Relaxed structures from a DFT study of Li on Ga's site next to O on N's site in GaN (P63mc)

They can include metastable forms and reference structures, such as a clean host or a free molecule. Learned potentials proposed many of the starting structures, and made any amorphous part.

A periodic cell (Ga149LiN149O, net moment 1 μB), relaxed in HSEsol:
300
Lattice="15.8109 0 0 -7.9054 13.6926 0 0 0 15.4283" pbc="T T T"
Ga 0.001 1.827 -0.001
Ga 3.162 1.826 -0.001
Ga 6.325 1.825 0
Ga 9.487 1.825 -0.001
Ga 12.65 1.825 0
Ga 1.581 4.564 -0.001
Ga 4.743 4.565 -0.001
Ga 7.906 4.558 0.008
Ga 11.07 4.56 0.001
Ga -3.154 7.307 0
Ga 0.001 7.304 -0.001
Ga 3.161 7.304 0
Ga 6.319 7.307 0.008
Ga -4.736 10.047 0
Ga 1.581 10.042 -0.001
Ga 4.742 10.042 -0.001
Ga 7.902 10.046 0.001
Ga -3.161 12.781 -0.001
Ga 0 12.78 -0.001
Ga 3.162 12.78 -0.001
Ga 6.324 12.781 0
N 0 1.826 1.938
N 3.162 1.826 1.938
N 6.324 1.827 1.939
N 9.486 1.827 1.938
N 12.648 1.826 1.938
N -1.581 4.565 1.937
N 1.581 4.564 1.938
N 4.743 4.565 1.939
N 7.905 4.566 1.944
N 11.066 4.565 1.939
N -3.163 7.303 1.938
N 0 7.303 1.938
N 3.163 7.303 1.939
N 6.325 7.302 1.944
N 9.485 7.302 1.934
N -4.744 10.041 1.938
N -1.581 10.042 1.937
N 1.581 10.041 1.938
N 4.744 10.041 1.938
N 7.905 10.041 1.939
N -6.325 12.78 1.937
N -3.162 12.78 1.938
N 0 12.78 1.938
N 3.162 12.78 1.938
N 6.324 12.78 1.938
Ga 1.58 0.912 2.571
Ga 4.742 0.912 2.571
Ga 7.905 0.913 2.571
Ga 11.068 0.913 2.571
Ga 14.23 0.913 2.571
Ga -0.001 3.651 2.571
Ga 3.16 3.651 2.57
Ga 6.323 3.651 2.573
Ga 9.488 3.651 2.574
Ga 12.649 3.652 2.571
Ga -1.582 6.39 2.572
Ga 1.579 6.39 2.571
Ga 4.741 6.39 2.573
Ga 7.908 6.392 2.578
Ga 11.067 6.392 2.573
Ga -3.162 9.129 2.572
Ga -0.001 9.129 2.571
Ga 3.161 9.129 2.571
Ga 6.324 9.131 2.574
Ga 9.487 9.128 2.573
Ga -4.744 11.867 2.572
Ga -1.582 11.867 2.571
Ga 1.58 11.867 2.571
Ga 4.743 11.868 2.571
Ga 7.906 11.868 2.571
N 1.579 0.912 4.51
N 4.742 0.912 4.509
N 7.905 0.912 4.51
N 11.067 0.913 4.509
N 14.229 0.913 4.509
N -0.002 3.651 4.51
N 3.16 3.651 4.509
N 6.323 3.651 4.513
N 9.485 3.651 4.512
N 12.647 3.652 4.508
N -1.584 6.39 4.509
N 1.579 6.39 4.509
N 4.741 6.39 4.513
N 7.906 6.391 4.521
N 11.063 6.392 4.511
N -3.164 9.128 4.508
N -0.002 9.128 4.509
N 3.161 9.129 4.51
N 6.323 9.128 4.512
N 9.485 9.124 4.511
N -4.745 11.865 4.509
N -1.582 11.866 4.509
N 1.58 11.867 4.51
N 4.742 11.867 4.509
N 7.905 11.866 4.508
Ga -0.002 1.825 5.143
Ga 3.16 1.824 5.142
Ga 6.322 1.822 5.141
Ga 9.486 1.824 5.142
Ga 12.648 1.827 5.142
Ga -1.584 4.565 5.145
Ga 1.578 4.564 5.142
Ga 4.739 4.562 5.142
Ga 7.905 4.56 5.14
Ga 11.069 4.567 5.146
Ga -3.165 7.303 5.148
Ga -0.004 7.303 5.143
Ga 3.157 7.304 5.141
Ga 6.32 7.305 5.14
Ga -4.745 10.039 5.148
Ga -1.584 10.04 5.144
Ga 1.578 10.041 5.142
Ga 4.741 10.043 5.142
Ga 7.908 10.041 5.146
Ga -6.325 12.778 5.145
Ga -3.165 12.777 5.143
Ga -0.002 12.778 5.142
Ga 3.161 12.78 5.142
Ga 6.325 12.779 5.142
Ga 9.491 7.306 5.161
N -0.001 1.825 7.081
N 3.16 1.824 7.081
N 6.322 1.823 7.081
N 9.484 1.824 7.082
N 12.647 1.825 7.08
N -1.584 4.565 7.082
N 1.578 4.564 7.081
N 4.739 4.562 7.081
N 7.901 4.56 7.091
N 11.066 4.562 7.077
N -3.166 7.304 7.079
N -0.003 7.303 7.081
N 3.158 7.303 7.081
N 6.318 7.302 7.091
N 9.479 7.299 7.109
N -4.745 10.038 7.079
N -1.582 10.041 7.081
N 1.579 10.041 7.081
N 4.741 10.041 7.082
N 7.902 10.042 7.077
N -6.325 12.778 7.082
N -3.164 12.778 7.081
N -0.001 12.779 7.081
N 3.16 12.779 7.081
N 6.323 12.78 7.08
Ga 1.578 0.909 7.714
Ga 4.739 0.908 7.712
Ga 7.904 0.91 7.713
Ga 11.069 0.912 7.712
Ga 14.228 0.912 7.713
Ga 3.155 3.648 7.712
Ga 6.315 3.644 7.709
Ga 9.496 3.65 7.709
Ga -0.005 3.651 7.714
Ga 12.646 3.652 7.719
Ga -1.589 6.393 7.721
Ga 1.574 6.39 7.712
Ga 4.732 6.386 7.709
Ga 7.898 6.386 7.66
Ga -3.167 9.126 7.719
Ga -0.004 9.128 7.714
Ga 3.159 9.13 7.713
Ga 6.327 9.138 7.709
Ga -4.745 11.86 7.721
Ga -1.584 11.865 7.714
Ga 1.579 11.866 7.712
Ga 4.743 11.869 7.712
Ga 7.904 11.865 7.719
Ga 11.074 6.385 7.762
Ga 9.485 9.137 7.762
N 9.482 3.66 9.65
O 7.789 6.323 9.61
N 6.329 9.121 9.65
N 1.58 0.913 9.653
N 4.743 0.916 9.652
N 7.906 0.915 9.653
N 11.065 0.912 9.652
N 14.228 0.912 9.652
N 6.316 3.649 9.65
N 12.654 3.632 9.655
N -0.001 3.651 9.653
N 3.159 3.65 9.652
N -1.569 6.393 9.656
N 1.583 6.389 9.652
N 4.737 6.385 9.65
N 11.111 6.351 9.656
N -3.16 9.13 9.655
N 0.002 9.131 9.653
N 3.163 9.128 9.653
N 9.474 9.186 9.656
N -4.735 11.877 9.656
N -1.578 11.868 9.653
N 1.581 11.867 9.652
N 4.741 11.866 9.652
N 7.891 11.882 9.655
Li 9.47 7.294 10.061
Ga -0.002 1.825 10.282
Ga 3.159 1.822 10.283
Ga 6.321 1.817 10.283
Ga 9.489 1.826 10.282
Ga 12.651 1.823 10.284
Ga 7.901 4.517 10.282
Ga -1.587 4.568 10.279
Ga 1.576 4.564 10.283
Ga 4.734 4.559 10.285
Ga 11.079 4.587 10.276
Ga -3.191 7.292 10.271
Ga -0.002 7.304 10.283
Ga 3.152 7.305 10.283
Ga 6.28 7.323 10.282
Ga -4.768 10.022 10.271
Ga -1.587 10.038 10.282
Ga 1.579 10.042 10.284
Ga 4.744 10.044 10.282
Ga 7.93 10.041 10.276
Ga -6.324 12.774 10.279
Ga -3.162 12.778 10.283
Ga 0 12.778 10.284
Ga 3.161 12.779 10.283
Ga 6.322 12.784 10.285
N 0 1.826 12.224
N 3.163 1.827 12.224
N 6.326 1.827 12.222
N 9.485 1.829 12.223
N 12.649 1.821 12.226
N -1.58 4.564 12.223
N 1.582 4.565 12.224
N 4.743 4.565 12.223
N 7.903 4.569 12.206
N 11.074 4.552 12.226
N -3.147 7.307 12.224
N 0.008 7.306 12.224
N 3.164 7.304 12.223
N 6.327 7.3 12.206
N -1.577 10.044 12.224
N 1.583 10.043 12.224
N 4.745 10.039 12.223
N -4.733 10.053 12.224
N 7.898 10.053 12.226
N -6.324 12.782 12.223
N -3.156 12.786 12.224
N 0.002 12.782 12.224
N 3.161 12.78 12.224
N 6.32 12.783 12.226
N 9.492 7.306 12.452
Ga 1.581 0.913 12.854
Ga 4.743 0.914 12.856
Ga 7.907 0.912 12.856
Ga 11.068 0.913 12.855
Ga 14.23 0.914 12.857
Ga 3.159 3.65 12.856
Ga 6.318 3.646 12.855
Ga 12.656 3.644 12.854
Ga 0 3.651 12.854
Ga 9.494 3.652 12.854
Ga -1.571 6.391 12.851
Ga 1.582 6.39 12.856
Ga 4.735 6.388 12.855
Ga 7.865 6.367 12.867
Ga 11.124 6.364 12.851
Ga -3.159 9.13 12.852
Ga 0.001 9.13 12.855
Ga 3.162 9.131 12.856
Ga 6.328 9.136 12.854
Ga 9.491 9.191 12.851
Ga -4.737 11.875 12.851
Ga -1.579 11.868 12.855
Ga 1.581 11.868 12.856
Ga 4.743 11.868 12.855
Ga 7.902 11.878 12.854
N 1.582 0.914 14.794
N 4.744 0.916 14.795
N 7.905 0.914 14.795
N 11.067 0.914 14.795
N 14.23 0.914 14.796
N 0.001 3.652 14.794
N 3.164 3.653 14.795
N 6.327 3.653 14.792
N 9.484 3.653 14.793
N 12.65 3.65 14.796
N -1.578 6.39 14.794
N 1.584 6.39 14.795
N 4.746 6.392 14.792
N 7.901 6.388 14.801
N 11.074 6.387 14.798
N -3.161 9.13 14.795
N 0.001 9.129 14.795
N 3.163 9.129 14.795
N 6.324 9.126 14.793
N 9.487 9.136 14.798
N -4.742 11.871 14.794
N -1.58 11.869 14.795
N 1.581 11.868 14.795
N 4.743 11.867 14.795
N 7.905 11.87 14.796
Ga -1.58 4.565 15.426
Ga 9.491 7.306 15.423
Ga -1.58 10.043 15.426
Ga -6.323 12.781 15.426

A periodic cell (Ga149LiN149O, charge -1), relaxed in HSEsol:
300
Lattice="15.8109 0 0 -7.9054 13.6926 0 0 0 15.4283" pbc="T T T"
Ga -0.001 1.826 -0.001
Ga 3.161 1.825 -0.001
Ga 6.323 1.826 -0.001
Ga 1.579 4.565 -0.001
Ga 4.743 4.565 0
Ga 7.904 4.567 0.002
Ga 3.161 7.303 -0.001
Ga 6.326 7.301 0.002
Ga 1.58 10.041 -0.001
Ga -0.002 12.78 -0.001
Ga 3.162 12.78 -0.001
N -0.001 1.826 1.939
N 3.161 1.826 1.94
N 6.323 1.826 1.94
N 9.485 1.825 1.938
N 12.648 1.825 1.939
N -1.581 4.564 1.936
N 1.58 4.564 1.94
N 4.742 4.564 1.941
N 7.903 4.562 1.944
N 11.066 4.562 1.938
N -3.161 7.304 1.936
N 0 7.303 1.938
N 3.161 7.303 1.94
N 6.321 7.303 1.944
N 9.484 7.302 1.926
N -4.743 10.043 1.936
N -1.58 10.043 1.936
N 1.581 10.042 1.939
N 4.741 10.042 1.938
N 7.901 10.042 1.938
N -6.325 12.781 1.937
N -3.162 12.781 1.938
N -0.001 12.781 1.939
N 3.161 12.78 1.939
N 6.322 12.781 1.939
Ga 1.579 0.911 2.572
Ga 4.742 0.912 2.571
Ga 7.905 0.913 2.571
Ga 11.067 0.914 2.57
Ga 14.228 0.913 2.571
Ga -0.003 3.652 2.571
Ga 3.16 3.651 2.572
Ga 6.324 3.652 2.573
Ga 9.487 3.652 2.57
Ga 12.647 3.653 2.568
Ga -1.584 6.391 2.568
Ga 1.579 6.391 2.571
Ga 4.743 6.391 2.573
Ga 7.909 6.393 2.567
Ga 11.064 6.393 2.561
Ga -3.164 9.128 2.566
Ga -0.002 9.129 2.57
Ga 3.162 9.129 2.571
Ga 6.324 9.13 2.57
Ga 9.486 9.125 2.561
Ga -4.745 11.865 2.568
Ga -1.583 11.866 2.57
Ga 1.58 11.867 2.571
Ga 4.743 11.867 2.57
Ga 7.905 11.866 2.568
N 1.579 0.912 4.511
N 4.742 0.913 4.511
N 7.904 0.913 4.511
N 11.066 0.913 4.51
N 14.228 0.913 4.51
N -0.002 3.651 4.511
N 3.16 3.651 4.512
N 6.322 3.651 4.514
N 9.484 3.65 4.509
N 12.648 3.651 4.506
N -1.582 6.389 4.506
N 1.579 6.39 4.511
N 4.741 6.39 4.514
N 7.905 6.39 4.512
N 11.065 6.392 4.502
N -3.162 9.13 4.502
N -0.001 9.129 4.509
N 3.161 9.129 4.511
N 6.321 9.128 4.509
N 9.486 9.126 4.502
N -4.745 11.868 4.506
N -1.582 11.867 4.509
N 1.58 11.867 4.511
N 4.742 11.867 4.51
N 7.904 11.868 4.506
Ga -0.002 1.826 5.144
Ga 3.16 1.824 5.144
Ga 6.323 1.824 5.144
Ga 9.486 1.827 5.144
Ga 12.648 1.829 5.144
Ga -1.585 4.567 5.145
Ga 1.577 4.564 5.144
Ga 4.741 4.564 5.144
Ga 7.906 4.564 5.14
Ga 11.068 4.569 5.141
Ga -3.166 7.304 5.141
Ga -0.005 7.303 5.144
Ga 3.159 7.304 5.144
Ga 6.324 7.305 5.14
Ga -4.745 10.039 5.141
Ga -1.586 10.04 5.144
Ga 1.578 10.041 5.144
Ga 4.743 10.042 5.144
Ga 7.909 10.04 5.141
Ga -6.325 12.777 5.145
Ga -3.166 12.777 5.144
Ga -0.002 12.779 5.144
Ga 3.162 12.78 5.143
Ga 6.326 12.779 5.144
Ga 9.49 7.306 5.151
N -0.001 1.826 7.083
N 3.16 1.825 7.083
N 6.323 1.825 7.083
N 9.484 1.825 7.082
N 12.648 1.826 7.081
N -1.584 4.566 7.082
N 1.579 4.564 7.083
N 4.74 4.563 7.084
N 7.903 4.564 7.088
N 11.066 4.561 7.068
N -3.162 7.307 7.068
N -0.002 7.303 7.081
N 3.16 7.303 7.083
N 6.322 7.302 7.088
N 9.481 7.301 7.09
N -4.74 10.041 7.068
N -1.58 10.043 7.08
N 1.581 10.041 7.083
N 4.741 10.041 7.082
N 7.9 10.043 7.068
N -6.325 12.778 7.082
N -3.163 12.78 7.081
N -0.001 12.781 7.083
N 3.161 12.78 7.082
N 6.323 12.78 7.081
Ga 1.578 0.908 7.717
Ga 4.741 0.909 7.716
Ga 7.905 0.913 7.716
Ga 11.069 0.915 7.715
Ga 14.227 0.912 7.717
Ga 3.157 3.649 7.716
Ga 6.321 3.649 7.714
Ga -0.007 3.653 7.717
Ga 9.496 3.655 7.711
Ga 12.641 3.657 7.721
Ga -1.593 6.395 7.722
Ga 1.575 6.391 7.716
Ga 4.739 6.389 7.714
Ga 7.91 6.393 7.674
Ga -3.169 9.125 7.717
Ga -0.004 9.128 7.716
Ga 3.161 9.129 7.716
Ga 6.332 9.136 7.711
Ga -4.745 11.855 7.722
Ga -1.584 11.865 7.716
Ga 1.58 11.867 7.715
Ga 4.745 11.868 7.715
Ga 7.905 11.859 7.721
Ga 11.071 6.39 7.758
Ga 9.488 9.133 7.758
N 9.481 3.662 9.649
O 7.774 6.315 9.598
N 11.124 6.349 9.629
N 6.33 9.12 9.649
N 9.479 9.199 9.629
N 1.579 0.913 9.655
N 4.744 0.917 9.654
N 7.906 0.916 9.655
N 11.065 0.913 9.654
N 14.227 0.912 9.654
N 12.652 3.633 9.655
N -0.001 3.651 9.654
N 3.16 3.651 9.654
N 6.319 3.65 9.653
N -1.566 6.395 9.656
N 1.584 6.39 9.654
N 4.739 6.387 9.653
N -3.159 9.131 9.651
N 0.003 9.132 9.654
N 3.164 9.129 9.655
N -4.733 11.879 9.656
N -1.577 11.87 9.655
N 1.581 11.868 9.654
N 4.741 11.866 9.654
N 7.89 11.881 9.655
Ga -0.003 1.825 10.284
Ga 3.159 1.822 10.285
Ga 6.322 1.822 10.287
Ga 9.489 1.833 10.285
Ga 12.65 1.826 10.288
Ga 7.905 4.531 10.294
Ga -1.591 4.571 10.279
Ga 1.576 4.565 10.285
Ga 4.738 4.562 10.288
Ga 11.075 4.603 10.28
Ga -3.201 7.29 10.274
Ga -0.003 7.304 10.286
Ga 3.157 7.304 10.287
Ga 6.294 7.321 10.294
Li 9.522 7.324 10.289
Ga -4.774 10.016 10.274
Ga -1.591 10.036 10.284
Ga 1.58 10.042 10.286
Ga 4.75 10.041 10.285
Ga 7.942 10.03 10.28
Ga -6.325 12.769 10.28
Ga -3.164 12.778 10.286
Ga -0.001 12.78 10.286
Ga 3.162 12.78 10.286
Ga 6.325 12.782 10.288
N -0.001 1.826 12.225
N 3.162 1.827 12.226
N 6.324 1.828 12.226
N 9.484 1.829 12.224
N 12.648 1.824 12.228
N -1.581 4.564 12.223
N 1.581 4.565 12.226
N 4.74 4.563 12.226
N 7.899 4.571 12.213
N 11.07 4.559 12.227
N -3.158 7.303 12.224
N 0.003 7.304 12.227
N 3.164 7.302 12.226
N 6.326 7.296 12.213
N -4.742 10.046 12.224
N -1.579 10.043 12.225
N 1.582 10.042 12.226
N 4.744 10.039 12.224
N 7.901 10.048 12.227
N -6.325 12.782 12.223
N -3.16 12.784 12.227
N 0.001 12.782 12.226
N 3.161 12.78 12.226
N 6.322 12.782 12.228
N 9.478 7.299 12.29
Ga -1.59 6.394 12.849
Ga 11.037 6.409 12.827
Ga -3.171 9.124 12.846
Ga 9.487 9.094 12.827
Ga -4.745 11.858 12.849
Ga 1.579 0.91 12.854
Ga 4.742 0.912 12.857
Ga 7.906 0.915 12.856
Ga 11.067 0.916 12.855
Ga 14.228 0.913 12.857
Ga -0.005 3.653 12.854
Ga 3.159 3.651 12.858
Ga 6.325 3.656 12.857
Ga 9.492 3.663 12.851
Ga 12.644 3.657 12.852
Ga 1.579 6.391 12.857
Ga 4.747 6.39 12.857
Ga 7.94 6.411 12.851
Ga -0.003 9.129 12.855
Ga 3.164 9.129 12.856
Ga 6.336 9.129 12.851
Ga -1.583 11.866 12.854
Ga 1.58 11.868 12.856
Ga 4.745 11.866 12.855
Ga 7.907 11.861 12.852
N 1.58 0.914 14.796
N 4.743 0.915 14.798
N 7.904 0.913 14.797
N 11.066 0.913 14.796
N 14.229 0.913 14.798
N 12.649 3.649 14.796
N 0 3.651 14.796
N 3.161 3.652 14.798
N 6.323 3.65 14.796
N 9.482 3.652 14.794
N -1.578 6.39 14.794
N 1.582 6.39 14.797
N 4.741 6.39 14.796
N 7.89 6.382 14.808
N 11.077 6.384 14.8
N -3.161 9.13 14.793
N 0.001 9.129 14.796
N 3.161 9.129 14.797
N 6.322 9.126 14.794
N 9.485 9.141 14.8
N -4.743 11.872 14.794
N -1.58 11.869 14.796
N 1.58 11.867 14.797
N 4.741 11.867 14.796
N 7.903 11.87 14.796
Ga 9.485 1.83 15.425
Ga 12.648 1.828 15.426
Ga -1.583 4.566 15.424
Ga 11.068 4.57 15.422
Ga -3.166 7.301 15.419
Ga -0.003 7.303 15.425
Ga 9.488 7.304 15.397
Ga -4.748 10.04 15.419
Ga -1.585 10.04 15.423
Ga 4.745 10.04 15.426
Ga 7.91 10.04 15.422
Ga -6.325 12.778 15.424
Ga -3.164 12.779 15.425
Ga 6.325 12.78 15.426
